Relaxed crystal structures

K2HgTe2 (C2/m), relaxed in r2SCAN+rVV10:
{"group": "C2/m", "cell": {"a": 16.409, "b": 5.253, "c": 4.779, "beta": 96.65}, "sites": [["K", "4i", 0.3471, 0, 0.1795], ["Hg", "2a", 0, 0, 0], ["Te", "4i", 0.1399, 0, 0.3269]]}
